Relaxed structures: F-43m AlAs(110) on P42/ncm AuI(001)

5 cells of AlAs(110) on 6 of AuI(001), with [1-11] along [120]; the film is strained by +1.3% and −4.5% in the plane and +0.4% along its normal. The learned potential PET-MAD placed the film on the substrate, for up to three pairs of terminations. DFT then relaxed up to 6 Å on each side of the interface, with the rest of the substrate held and the rest of the film rigid, and the same atoms of each slab alone.

The interface (45 Al, 45 As, 36 Au and 36 I atoms), relaxed in r2SCAN+rVV10:
162
Lattice="4.2777 8.5554 0 -8.5554 8.5554 0 0 0 51.84" pbc="T T F"
I 0 2.143 6.811
I -4.277 6.42 6.811
I 0 6.42 6.811
I -4.277 10.698 6.811
I 0 10.698 6.811
I -4.277 14.976 6.811
Au -1.066 3.21 8.976
Au -3.212 5.349 8.975
Au 1.066 5.349 8.975
Au -5.343 7.488 8.976
Au -1.066 7.488 8.976
Au 3.212 7.488 8.976
Au -7.489 9.627 8.975
Au -3.211 9.627 8.975
Au 1.066 9.627 8.975
Au -5.343 11.765 8.976
Au -1.066 11.765 8.976
Au -3.212 13.905 8.975
I -2.139 4.278 11.136
I 2.139 4.278 11.136
I -6.416 8.555 11.136
I -2.139 8.555 11.136
I 2.139 8.555 11.136
I -2.139 12.833 11.136
I 0 2.139 13.843
I -4.278 6.417 13.843
I 0 6.416 13.843
I -4.278 10.694 13.843
I 0 10.694 13.843
I -4.278 14.972 13.843
Au -1.069 1.069 15.989
Au -3.208 3.208 15.989
Au 1.069 3.208 15.989
Au -5.347 5.347 15.989
Au -1.069 5.347 15.989
Au -7.486 7.486 15.989
Au -3.208 7.486 15.989
Au 1.069 7.486 15.989
Au -5.347 9.625 15.989
Au -1.069 9.625 15.989
Au -3.208 11.764 15.989
Au -5.347 13.902 15.989
I -2.139 4.278 18.136
I 2.139 4.278 18.136
I -6.416 8.555 18.136
I -2.139 8.555 18.136
I 2.139 8.555 18.136
I -2.139 12.833 18.136
I -4.241 6.405 20.847
I -0.012 10.687 20.797
I -4.269 14.959 20.787
I 0.029 2.137 20.866
I 0.01 6.408 20.966
I -4.281 10.692 20.985
Au 3.231 7.486 22.93
Au 1.081 9.631 22.935
Au -3.212 13.902 22.944
Au -1.062 3.2 23.003
Au -3.195 5.316 22.997
Au -5.318 7.475 22.988
Au -7.452 9.608 23.005
Au -1.065 11.753 22.953
Au 1.086 5.332 23.111
Au -1.071 7.487 23.107
Au -3.169 9.604 23.104
Au -5.366 11.782 23.119
I -6.375 8.524 25.148
I 2.162 8.563 25.071
I -2.146 12.838 25.089
I -2.14 4.248 25.158
I 2.153 4.304 25.3
I -2.124 8.542 25.286
As -4.18 11.088 28.439
As -1.609 5.966 28.478
As 1.809 7.654 28.508
As -7.622 9.394 28.48
As -0.746 12.798 28.485
Al -6.439 11.346 29.148
Al -3.871 6.205 29.171
Al -0.453 7.919 29.18
Al 2.956 9.623 29.185
Al -3.018 13.038 29.162
Al -1.075 4.895 30.625
Al -7.074 8.314 30.619
Al -3.651 10.032 30.605
Al -0.222 11.741 30.639
As -2.127 2.711 30.748
As 1.3 4.411 30.738
Al 2.347 6.594 30.652
As -4.696 7.845 30.732
As -1.274 9.558 30.741
As -3.831 14.676 30.735
As -1.679 6.094 32.709
Al -4.056 6.577 32.747
As 1.741 7.809 32.718
As -7.666 9.511 32.708
As -4.244 11.224 32.701
As -0.823 12.944 32.716
Al -0.638 8.283 32.75
Al 2.792 9.993 32.754
Al -6.622 11.7 32.751
Al -3.201 13.414 32.751
As -2.117 2.692 34.744
As 1.306 4.403 34.744
Al -1.067 4.869 34.744
Al 2.355 6.58 34.744
As -4.683 7.826 34.744
Al -7.056 8.291 34.744
As -1.261 9.537 34.744
Al -3.634 10.002 34.744
Al -0.212 11.713 34.744
As -3.828 14.67 34.744
As -1.689 6.114 36.757
Al -4.062 6.58 36.757
As 1.733 7.826 36.757
Al -0.639 8.291 36.757
As -7.678 9.537 36.757
Al 2.783 10.002 36.757
As -4.255 11.248 36.757
Al -6.628 11.713 36.757
As -0.833 12.959 36.757
Al -3.206 13.424 36.757
As -2.117 2.692 38.769
As 1.306 4.403 38.769
Al -1.067 4.869 38.77
Al 2.355 6.58 38.77
As -4.683 7.826 38.769
Al -7.056 8.291 38.77
As -1.261 9.537 38.769
Al -3.634 10.002 38.77
Al -0.212 11.713 38.77
As -3.828 14.67 38.769
As -1.675 6.089 40.801
Al -4.052 6.565 40.758
As 1.747 7.8 40.801
Al -0.63 8.276 40.758
As -7.664 9.511 40.801
Al 2.792 9.987 40.758
As -4.242 11.222 40.801
Al -6.619 11.698 40.758
As -0.819 12.933 40.801
Al -3.197 13.409 40.758
As -2.12 2.699 42.763
As 1.302 4.41 42.763
As -4.687 7.832 42.763
As -1.265 9.543 42.763
As -3.832 14.676 42.763
Al -1.075 4.886 42.891
Al 2.348 6.597 42.891
Al -7.063 8.308 42.891
Al -3.641 10.019 42.891
Al -0.219 11.73 42.891
Al -3.862 6.184 44.319
Al -0.439 7.895 44.319
Al 2.983 9.606 44.319
Al -6.428 11.317 44.319
Al -3.006 13.028 44.319
As -1.608 5.954 45.03
As 1.814 7.665 45.03
As -7.597 9.376 45.03
As -4.175 11.087 45.03
As -0.753 12.798 45.03

The strained slab of F-43m AlAs(110) alone (45 Al and 45 As atoms), relaxed in r2SCAN+rVV10:
90
Lattice="4.2777 8.5554 0 -8.5554 8.5554 0 0 0 30.24" pbc="T T F"
As -1.61 5.96 6.838
As 1.812 7.671 6.838
As -7.599 9.382 6.838
As -4.177 11.093 6.838
As -0.755 12.804 6.838
Al 2.977 9.617 7.55
Al -3.011 13.04 7.55
Al -3.867 6.195 7.55
Al -0.444 7.907 7.55
Al -6.433 11.329 7.55
Al -1.075 4.89 8.985
Al 2.347 6.601 8.984
Al -7.064 8.312 8.984
Al -3.642 10.024 8.985
Al -0.22 11.734 8.984
As -2.122 2.706 9.107
As 1.3 4.417 9.107
As -4.689 7.839 9.107
As -1.267 9.55 9.107
As -3.833 14.684 9.107
As -1.678 6.095 11.069
Al -4.055 6.572 11.116
As 1.745 7.805 11.069
Al -0.632 8.283 11.116
As -7.666 9.517 11.069
Al 2.789 9.994 11.116
As -4.244 11.228 11.069
Al -6.622 11.705 11.116
As -0.822 12.939 11.069
Al -3.199 13.416 11.116
As -2.117 2.696 13.105
As 1.305 4.407 13.105
Al -1.068 4.872 13.105
Al 2.354 6.583 13.105
As -4.684 7.829 13.105
Al -7.056 8.294 13.105
As -1.261 9.54 13.105
Al -3.634 10.005 13.105
Al -0.212 11.716 13.105
As -3.828 14.673 13.105
As -1.689 6.118 15.118
Al -4.062 6.583 15.118
As 1.733 7.829 15.118
Al -0.64 8.294 15.118
As -7.678 9.54 15.118
Al 2.782 10.005 15.118
As -4.256 11.251 15.118
Al -6.629 11.716 15.118
As -0.834 12.962 15.118
Al -3.206 13.427 15.118
As -2.117 2.696 17.131
As 1.305 4.407 17.131
Al -1.068 4.872 17.131
Al 2.354 6.583 17.131
As -4.684 7.829 17.131
Al -7.056 8.294 17.131
As -1.261 9.54 17.131
Al -3.634 10.005 17.131
Al -0.212 11.716 17.131
As -3.828 14.673 17.131
Al -4.053 6.569 19.119
Al -0.631 8.28 19.119
Al 2.792 9.991 19.119
Al -6.619 11.702 19.119
Al -3.197 13.413 19.119
As -1.675 6.092 19.162
As 1.747 7.803 19.162
As -7.664 9.515 19.162
As -4.242 11.226 19.162
As -0.82 12.937 19.162
As -2.121 2.703 21.124
As 1.301 4.414 21.124
As -4.688 7.836 21.124
As -1.266 9.547 21.124
As -3.832 14.68 21.124
Al -1.075 4.889 21.252
Al 2.347 6.6 21.252
Al -7.064 8.312 21.252
Al -3.642 10.023 21.252
Al -0.22 11.734 21.252
Al -3.862 6.188 22.68
Al -0.44 7.899 22.68
Al 2.982 9.61 22.68
Al -6.429 11.321 22.68
Al -3.007 13.032 22.68
As -1.609 5.957 23.391
As 1.813 7.669 23.391
As -7.597 9.38 23.391
As -4.175 11.091 23.391
As -0.753 12.802 23.391
